Relaxed structures: Fm-3m Ir(111) on R-3c InBO3(10-11)

8 cells of Ir(111) on 2 of InBO3(10-11), with [1-21] along [1-210]; the film is strained by +3.1% and −1.6% in the plane and −0.3% along its normal. The learned potential PET-MAD placed the film on the substrate, for up to three pairs of terminations. DFT then relaxed up to 6 Å on each side of the interface, with the rest of the substrate held and the rest of the film rigid, and the same atoms of each slab alone.

The interface (B18In18Ir48O54), relaxed in r2SCAN+rVV10:
138
Lattice="4.8395 0 0 0 10.667 0 0 0 44.8" pbc="T T F"
O 3.029 3.957 6.777
In 4.796 3.053 7.243
O 0.919 1.245 7.253
O 3.632 0.132 7.529
B 2.445 4.604 7.825
O 1.051 4.757 7.792
B 0.056 0.301 7.904
O 1.674 7.464 8.78
In 2.385 0.912 8.965
O 3.963 2.39 9.045
O 3.134 5.032 8.955
In 0.022 6.297 9.037
O 0.652 10.384 9.022
O 1.318 2.636 9.933
B 2.347 7.858 9.875
O 3.741 7.917 9.855
B 4.793 2.643 10.093
O 3.13 0.142 10.838
O 0.696 5.425 10.856
In 4.831 9.472 10.907
In 2.427 4.175 10.974
O 1.717 8.205 11.077
O 4.181 2.99 11.259
O 1.047 0.439 11.953
B 2.423 0.433 11.989
B 0.005 5.762 12
O 3.47 5.796 11.954
O 1.731 3.335 12.861
O 4.151 8.669 12.861
In 0 2.04 13.001
In 2.42 7.373 13.001
O 3.109 0.745 13.142
O 0.689 6.078 13.142
B 2.42 3.648 14.013
O 3.798 3.648 14.013
B 0 8.981 14.013
O 1.378 8.981 14.013
O 0.689 1.217 14.883
O 3.109 6.551 14.883
In 0 5.256 15.024
In 2.42 10.589 15.024
O 1.731 3.96 15.164
O 4.151 9.294 15.164
B 0 1.53 16.035
O 3.462 1.53 16.035
O 1.042 6.864 16.035
B 2.42 6.864 16.035
O 4.151 4.433 16.906
O 1.731 9.767 16.906
In 2.42 3.138 17.046
In 0 8.471 17.046
O 0.689 1.843 17.187
O 3.109 7.176 17.187
B 0 4.746 18.057
O 1.378 4.746 18.057
B 2.42 10.079 18.057
O 3.798 10.079 18.057
O 3.109 2.315 18.928
O 0.689 7.649 18.928
In 0 1.02 19.069
In 2.42 6.354 19.069
O 4.151 5.058 19.209
O 1.731 10.392 19.209
O 1.034 2.617 20.044
B 2.407 2.631 20.061
B 0.008 7.948 20.095
O 3.473 7.952 20.11
O 1.741 5.51 20.897
O 4.158 0.165 20.988
In 4.817 4.233 21.047
In 2.426 9.572 21.131
O 3.096 2.956 21.199
O 0.713 8.231 21.259
B 2.398 5.789 22.059
O 1.35 0.406 22.213
B 4.798 0.493 22.188
O 3.765 5.814 22.166
O 0.754 3.279 22.742
In 2.455 2.031 23.046
O 3.067 8.648 23.022
O 1.614 5.998 23.19
In 0.04 7.477 23.168
O 4.138 0.883 23.294
B 0.136 3.308 23.969
O 3.637 3.555 24.057
B 2.578 8.227 24.24
O 1.31 8.45 24.689
In 2.416 5.088 24.905
O 3.48 7.351 24.881
O 1.071 3.122 24.959
Ir 3.556 7.229 27.033
Ir 1.14 8.541 26.974
Ir 1.144 0.52 27.099
Ir 3.533 1.853 27.119
Ir 1.059 3.16 27.062
Ir 1.083 5.858 27.102
Ir 3.507 9.915 27.09
Ir 3.604 4.521 27.156
Ir 2.712 5.876 29.235
Ir 0.289 7.215 29.204
Ir 2.705 8.527 29.212
Ir 0.293 9.848 29.216
Ir 2.705 0.535 29.257
Ir 0.29 1.866 29.252
Ir 2.689 3.204 29.253
Ir 0.315 4.532 29.272
Ir 4.29 0.528 31.442
Ir 1.876 1.858 31.44
Ir 4.302 3.199 31.446
Ir 1.89 4.535 31.45
Ir 4.296 5.875 31.44
Ir 1.884 7.205 31.436
Ir 4.297 8.537 31.426
Ir 1.871 9.864 31.432
Ir 1.06 0.535 33.651
Ir 3.48 1.869 33.651
Ir 1.06 3.202 33.651
Ir 3.48 4.535 33.651
Ir 1.06 5.869 33.651
Ir 3.48 7.202 33.651
Ir 1.06 8.535 33.651
Ir 3.48 9.869 33.651
Ir 2.655 0.534 35.843
Ir 0.235 1.868 35.843
Ir 2.655 3.201 35.843
Ir 0.235 4.534 35.843
Ir 2.655 5.868 35.843
Ir 0.235 7.201 35.843
Ir 2.655 8.534 35.843
Ir 0.235 9.868 35.843
Ir 4.243 0.532 37.992
Ir 1.823 1.865 37.992
Ir 4.243 3.198 37.992
Ir 1.823 4.532 37.992
Ir 4.243 5.865 37.992
Ir 1.823 7.198 37.992
Ir 4.243 8.532 37.992
Ir 1.823 9.865 37.992

The strained slab of Fm-3m Ir(111) alone (Ir48), relaxed in r2SCAN+rVV10:
48
Lattice="4.8395 0 0 0 10.667 0 0 0 24" pbc="T T F"
Ir 1.142 0.55 6.551
Ir 3.562 1.883 6.551
Ir 1.142 3.216 6.551
Ir 3.562 4.55 6.551
Ir 1.142 5.883 6.551
Ir 3.562 7.217 6.551
Ir 1.142 8.55 6.551
Ir 3.562 9.883 6.551
Ir 2.708 0.55 8.708
Ir 0.288 1.883 8.708
Ir 2.708 3.216 8.708
Ir 0.288 4.55 8.708
Ir 2.708 5.883 8.708
Ir 0.288 7.217 8.708
Ir 2.708 8.55 8.708
Ir 0.288 9.883 8.708
Ir 4.303 0.55 10.901
Ir 1.883 1.883 10.901
Ir 4.303 3.217 10.901
Ir 1.883 4.55 10.901
Ir 4.303 5.883 10.901
Ir 1.883 7.217 10.901
Ir 4.303 8.55 10.901
Ir 1.883 9.883 10.901
Ir 1.071 0.551 13.115
Ir 3.491 1.885 13.115
Ir 1.071 3.218 13.115
Ir 3.491 4.551 13.115
Ir 1.071 5.885 13.115
Ir 3.491 7.218 13.115
Ir 1.071 8.551 13.115
Ir 3.491 9.885 13.115
Ir 2.666 0.55 15.306
Ir 0.247 1.884 15.306
Ir 2.666 3.217 15.306
Ir 0.247 4.551 15.306
Ir 2.666 5.884 15.306
Ir 0.247 7.217 15.306
Ir 2.666 8.551 15.306
Ir 0.247 9.884 15.306
Ir 4.255 0.548 17.456
Ir 1.835 1.881 17.456
Ir 4.255 3.214 17.456
Ir 1.835 4.548 17.456
Ir 4.255 5.881 17.456
Ir 1.835 7.215 17.456
Ir 4.255 8.548 17.456
Ir 1.835 9.881 17.456
